Relaxed structures: P42/mnm RuO2(110) on P63/mmc Mg(10-10)

5 cells of RuO2(110) on 6 of Mg(10-10), with [1-10] along [1-210]; the film is strained by +1.0% and −0.6% in the plane and −0.1% along its normal. The learned potential PET-MAD placed the film on the substrate, for up to three pairs of terminations. DFT then relaxed up to 6 Å on each side of the interface, with the rest of the substrate held and the rest of the film rigid, and the same atoms of each slab alone.

The interface (60 Mg, 80 O and 40 Ru atoms), relaxed in r2SCAN+rVV10:
180
Lattice="6.2835 0 0 0 15.7095 0 0 0 38.4" pbc="T T F"
Mg 3.138 3.925 6.963
Mg 6.28 3.925 6.963
Mg 3.138 9.161 6.963
Mg 6.28 9.161 6.963
Mg 3.138 14.398 6.963
Mg 6.28 14.398 6.963
Mg 1.567 1.307 7.727
Mg 4.709 1.307 7.727
Mg 1.567 6.543 7.727
Mg 4.709 6.543 7.727
Mg 1.567 11.78 7.727
Mg 4.709 11.78 7.727
Mg 1.568 3.927 9.654
Mg 4.71 3.927 9.654
Mg 1.568 9.163 9.654
Mg 4.71 9.163 9.654
Mg 1.568 14.399 9.654
Mg 4.71 14.399 9.654
Mg 3.14 1.31 10.505
Mg 6.282 1.31 10.505
Mg 3.14 6.546 10.505
Mg 6.282 6.546 10.505
Mg 3.14 11.783 10.505
Mg 6.282 11.783 10.505
Mg 0 3.927 12.36
Mg 3.142 3.927 12.36
Mg 0 9.164 12.36
Mg 3.142 9.164 12.36
Mg 0 14.4 12.36
Mg 3.142 14.4 12.36
Mg 1.571 1.309 13.267
Mg 4.713 1.309 13.267
Mg 1.571 6.546 13.267
Mg 4.713 6.546 13.267
Mg 1.571 11.782 13.267
Mg 4.713 11.782 13.267
Mg 1.602 14.4 14.974
Mg 4.681 14.4 14.974
Mg 1.578 3.962 15.215
Mg 4.705 3.962 15.215
Mg 1.582 9.19 15.249
Mg 4.702 9.19 15.25
Mg 0 1.344 15.902
Mg 0 6.575 15.928
Mg 0 11.817 15.892
Mg 3.142 1.396 16.046
Mg 3.142 6.591 16.144
Mg 3.142 11.754 16.146
Mg 0 14.527 17.436
Mg 3.142 14.482 17.534
Mg 6.283 3.655 18.03
Mg 3.141 3.84 18.1
Mg 0.003 9.499 18.088
Mg 3.145 9.455 18.386
Mg 1.631 1.027 18.782
Mg 4.652 1.027 18.782
Mg 1.503 6.545 18.794
Mg 4.78 6.545 18.793
Mg 1.518 12.372 18.815
Mg 4.766 12.372 18.814
O 0 2.003 19.243
O 0 13.897 19.217
O 0 5.128 19.291
O 0 7.925 19.272
O 0 11.126 19.296
O 1.922 0.241 20.684
O 4.361 0.241 20.684
O 1.918 9.601 20.726
O 4.363 9.601 20.725
Ru 3.142 14.355 20.672
Ru 3.141 1.873 20.824
O 1.907 3.39 20.771
O 4.376 3.39 20.77
Ru 3.141 4.92 20.765
O 1.922 6.489 20.788
O 4.36 6.489 20.788
Ru 3.141 8.055 20.778
Ru 3.141 11.152 20.802
O 1.931 12.742 20.768
O 4.352 12.742 20.768
Ru 0 0.151 20.902
Ru -0.001 3.405 20.855
Ru 6.283 9.588 20.868
Ru 0 12.718 20.946
Ru 6.283 6.5 20.974
O 0 1.772 22.003
O 0 4.917 22.102
O 0 8.068 22.102
O 0 11.149 22.092
O 0 14.323 22.058
O 3.141 14.332 22.712
O 3.141 1.74 22.789
O 3.141 4.908 22.767
O 3.141 8.047 22.774
O 3.141 11.185 22.776
Ru 3.142 12.762 23.948
O 1.216 0.191 23.975
Ru 3.142 0.177 23.951
O 5.068 0.191 23.974
Ru 0 1.76 23.975
O 1.216 3.328 23.983
Ru 3.142 3.332 23.975
O 5.067 3.328 23.982
Ru 0 4.901 24.012
O 1.218 6.476 23.995
Ru 3.142 6.473 23.964
O 5.066 6.476 23.994
Ru 0 8.048 24.017
O 1.218 9.614 24.006
Ru 3.142 9.613 23.976
O 5.066 9.614 24.006
Ru 0 11.177 24.008
O 1.218 12.753 23.982
O 5.066 12.753 23.981
Ru 0 14.329 24.009
O 3.142 1.759 25.205
O 3.142 4.901 25.205
O 3.142 8.043 25.205
O 3.142 11.184 25.205
O 3.142 14.326 25.205
O 6.279 1.76 25.915
O 6.279 4.902 25.915
O 6.279 8.044 25.915
O 6.279 11.186 25.915
O 6.279 14.328 25.915
O 1.929 0.189 27.137
O 4.345 0.189 27.141
Ru 6.279 0.188 27.125
O 1.929 3.331 27.137
O 4.345 3.331 27.141
Ru 6.279 3.33 27.125
O 1.929 6.473 27.137
O 4.345 6.473 27.141
Ru 6.279 6.472 27.125
O 1.929 9.615 27.137
O 4.345 9.615 27.141
Ru 6.279 9.614 27.125
O 1.929 12.757 27.137
O 4.345 12.757 27.141
Ru 6.279 12.756 27.125
Ru 3.137 1.76 27.153
Ru 3.137 4.902 27.153
Ru 3.137 8.043 27.153
Ru 3.137 11.185 27.153
Ru 3.137 14.327 27.153
O 6.281 1.758 28.328
O 6.281 4.9 28.328
O 6.281 8.042 28.328
O 6.281 11.184 28.328
O 6.281 14.326 28.328
O 3.136 1.758 29.089
O 3.136 4.899 29.089
O 3.136 8.041 29.089
O 3.136 11.183 29.089
O 3.136 14.325 29.089
Ru 6.275 1.756 30.199
Ru 6.275 4.897 30.199
Ru 6.275 8.039 30.199
Ru 6.275 11.181 30.199
Ru 6.275 14.323 30.199
O 1.181 0.187 30.339
O 5.086 0.185 30.335
O 1.181 3.329 30.339
O 5.086 3.327 30.335
O 1.181 6.471 30.339
O 5.086 6.469 30.335
O 1.181 9.613 30.339
O 5.086 9.61 30.335
O 1.181 12.754 30.339
O 5.086 12.752 30.335
Ru 3.134 0.186 30.37
Ru 3.134 3.328 30.37
Ru 3.134 6.47 30.37
Ru 3.134 9.612 30.37
Ru 3.134 12.754 30.37
O 3.132 1.757 31.455
O 3.132 4.899 31.455
O 3.132 8.041 31.455
O 3.132 11.183 31.455
O 3.132 14.325 31.455

The strained slab of P42/mnm RuO2(110) alone (80 O and 40 Ru atoms), relaxed in r2SCAN+rVV10:
120
Lattice="6.2835 0 0 0 15.7095 0 0 0 25.6" pbc="T T F"
O 0.001 1.774 6.911
O 0.001 4.916 6.911
O 0.001 8.058 6.911
O 0.001 11.2 6.911
O 0.001 14.342 6.911
Ru 0.003 0.204 7.979
O 1.953 0.203 8.05
Ru 0.003 3.345 7.98
Ru 0.003 6.487 7.979
O 1.953 6.487 8.05
Ru 0.003 9.629 7.979
O 1.953 9.629 8.05
Ru 0.003 12.771 7.979
O 1.953 12.771 8.05
O 4.337 0.204 8.052
O 1.953 3.345 8.05
O 4.337 3.345 8.052
O 4.337 6.487 8.052
O 4.337 9.629 8.052
O 4.337 12.771 8.052
Ru 3.145 1.774 8.183
Ru 3.145 4.916 8.183
Ru 3.145 8.058 8.183
Ru 3.145 11.2 8.183
Ru 3.145 14.342 8.183
O 0.002 1.774 9.28
O 0.002 4.917 9.28
O 0.002 8.059 9.28
O 0.002 11.2 9.28
O 0.002 14.342 9.28
O 3.144 1.775 10.041
O 3.144 4.917 10.041
O 3.144 8.059 10.041
O 3.144 11.2 10.041
O 3.144 14.342 10.041
O 1.214 0.204 11.217
Ru 3.145 0.204 11.243
O 5.075 0.204 11.214
Ru 0.003 1.775 11.203
O 1.214 3.346 11.217
Ru 3.145 3.346 11.243
O 5.075 3.346 11.214
Ru 0.003 4.917 11.203
O 1.214 6.488 11.217
Ru 3.145 6.488 11.243
O 5.075 6.488 11.214
Ru 0.003 8.059 11.203
O 1.214 9.63 11.217
Ru 3.145 9.63 11.243
O 5.075 9.63 11.214
Ru 0.003 11.201 11.203
O 1.214 12.772 11.217
Ru 3.145 12.771 11.243
O 5.075 12.772 11.214
Ru 0.003 14.343 11.203
O 3.145 1.775 12.446
O 3.145 4.917 12.446
O 3.145 8.059 12.446
O 3.145 11.2 12.446
O 3.145 14.342 12.446
O -0.001 1.776 13.156
O -0.001 4.918 13.156
O -0.001 8.06 13.156
O -0.001 11.202 13.156
O -0.001 14.344 13.156
O 1.932 0.205 14.378
O 4.348 0.205 14.382
Ru 6.282 0.204 14.367
Ru 3.14 1.776 14.394
O 1.932 3.347 14.378
O 4.348 3.347 14.382
Ru 6.282 3.346 14.367
Ru 3.14 4.918 14.394
O 1.932 6.489 14.378
O 4.348 6.489 14.382
Ru 6.282 6.488 14.367
Ru 3.14 8.06 14.394
O 1.932 9.631 14.378
O 4.348 9.631 14.382
Ru 6.282 9.63 14.367
Ru 3.14 11.201 14.394
O 1.932 12.773 14.378
O 4.348 12.773 14.382
Ru 6.282 12.772 14.367
Ru 3.14 14.343 14.394
O 0.001 1.774 15.569
O 0.001 4.916 15.569
O 0.001 8.058 15.569
O 0.001 11.2 15.569
O 0.001 14.342 15.569
O 3.14 1.774 16.33
O 3.14 4.915 16.33
O 3.14 8.057 16.33
O 3.14 11.199 16.33
O 3.14 14.341 16.33
Ru 6.278 1.772 17.441
Ru 6.278 4.914 17.441
Ru 6.278 8.056 17.441
Ru 6.278 11.197 17.441
Ru 6.278 14.339 17.441
O 1.185 0.203 17.581
Ru 3.137 0.203 17.611
O 5.09 0.201 17.576
O 1.185 3.345 17.581
Ru 3.137 3.344 17.611
O 5.09 3.343 17.576
O 1.185 6.487 17.581
Ru 3.137 6.486 17.611
O 5.09 6.485 17.576
O 1.185 9.629 17.581
Ru 3.137 9.628 17.611
O 5.09 9.627 17.576
O 1.185 12.771 17.581
Ru 3.137 12.77 17.611
O 5.09 12.768 17.576
O 3.136 1.774 18.697
O 3.136 4.915 18.697
O 3.136 8.057 18.697
O 3.136 11.199 18.697
O 3.136 14.341 18.697
